Relaxed crystal structures

Sr2AlNbO6 (Fm-3m), no spin, relaxed in r2SCAN:
{"group": "Fm-3m", "cell": {"a": 7.787}, "sites": [["Sr", "8c", 0.25, 0.25, 0.25], ["Al", "4a", 0, 0, 0], ["Nb", "4b", 0.5, 0.5, 0.5], ["O", "24e", 0.2455, 0, 0]]}

Ba2SmSbO6 (Fm-3m), relaxed in r2SCAN:
{"group": "Fm-3m", "cell": {"a": 8.537}, "sites": [["Ba", "8c", 0.25, 0.25, 0.25], ["Sm", "4a", 0, 0, 0], ["Sb", "4b", 0.5, 0.5, 0.5], ["O", "24e", 0.267, 0, 0]]}
